Relaxed crystal structures

K2NaScCl6 (Fm-3m), relaxed in r2SCAN+rVV10:
{"group": "Fm-3m", "cell": {"a": 10.213}, "sites": [["K", "8c", 0.25, 0.25, 0.25], ["Na", "4a", 0, 0, 0], ["Sc", "4b", 0.5, 0.5, 0.5], ["Cl", "24e", 0.2587, 0, 0]]}

Na3ScI6 (P-31c), relaxed in r2SCAN+rVV10:
{"group": "P-31c", "cell": {"a": 7.759, "c": 14.073}, "sites": [["Sc", "2c", "1/3", "2/3", 0.25], ["Na", "2a", 0, 0, 0.25], ["Na", "4f", "1/3", "2/3", 0.5286], ["I", "12i", 0.3205, 0.3574, 0.1291]]}

NaScI4 (Cmcm), relaxed in r2SCAN+rVV10:
{"group": "Cmcm", "cell": {"a": 8.747, "b": 12.453, "c": 9.136}, "sites": [["Na", "4a", 0, 0, 0], ["Sc", "4c", 0, 0.367, 0.25], ["I", "8f", 0, 0.2538, -0.0015], ["I", "8g", 0.2465, 0.5031, 0.25]]}

NaScSbBr7 (P-1), relaxed in r2SCAN+rVV10:
{"group": "P-1", "cell": {"a": 6.767, "b": 8.984, "c": 10.87, "alpha": 89.24, "beta": 92.53, "gamma": 77.55}, "sites": [["Sc", "2i", 0.2763, 0.8897, 0.0354], ["Na", "2i", 0.4343, 0.4619, 0.1682], ["Sb", "2i", 0.2947, 0.342, 0.5102], ["Br", "2i", 0.0566, 0.0344, 0.8416], ["Br", "2i", 0.6112, 0.8461, 0.9044], ["Br", "2i", 0.2028, 0.632, 0.9641], ["Br", "2i", 0.4822, 0.7633, 0.2333], ["Br", "2i", 0.0849, 0.4988, 0.3228], ["Br", "2i", 0.6338, 0.3062, 0.3988], ["Br", "2i", 0.2086, 0.0941, 0.454]]}

NaScPBr7 (P-1), relaxed in r2SCAN+rVV10:
{"group": "P-1", "cell": {"a": 6.801, "b": 8.02, "c": 12.251, "alpha": 105.08, "beta": 78.36, "gamma": 105.97}, "sites": [["Sc", "2i", 0.2947, 0.0312, 0.9121], ["Na", "2i", 0.1431, 0.4128, 0.1986], ["P", "2i", 0.0913, 0.2663, 0.5044], ["Br", "2i", 0.0006, 0.7828, 0.0185], ["Br", "2i", 0.5621, 0.8267, 0.8819], ["Br", "2i", 0.1617, 0.87, 0.7232], ["Br", "2i", 0.5496, 0.2778, 0.8286], ["Br", "2i", 0.2981, 0.0794, 0.4325], ["Br", "2i", 0.1597, 0.3557, 0.6863], ["Br", "2i", 0.2834, 0.5052, 0.4311]]}

Na3ScI2Br4 (C2/c), relaxed in r2SCAN+rVV10:
{"group": "C2/c", "cell": {"a": 7.345, "b": 12.802, "c": 13.384, "beta": 88.76}, "sites": [["Sc", "4e", 0, 0.6546, 0.25], ["Na", "4e", 0, -0.0227, 0.25], ["Na", "8f", 0.0239, 0.6577, 0.5314], ["I", "8f", 0.8178, 0.1476, 0.1191], ["Br", "8f", 0.3453, 0.0128, 0.1343], ["Br", "8f", 0.3598, 0.3033, 0.1351]]}

Na3ScI2Br4 (P21/c), relaxed in r2SCAN+rVV10:
{"group": "P2_1/n", "cell": {"a": 7.276, "b": 7.814, "c": 10.625, "beta": 91.91}, "sites": [["Sc", "2a", 0, 0, 0], ["Na", "2d", 0, 0, 0.5], ["Na", "4e", 0.4997, 0.9167, 0.2061], ["Br", "4e", 0.1307, 0.0684, 0.2318], ["Br", "4e", 0.6916, 0.1683, 0.0439], ["I", "4e", 0.1575, 0.3121, 0.9096]]}
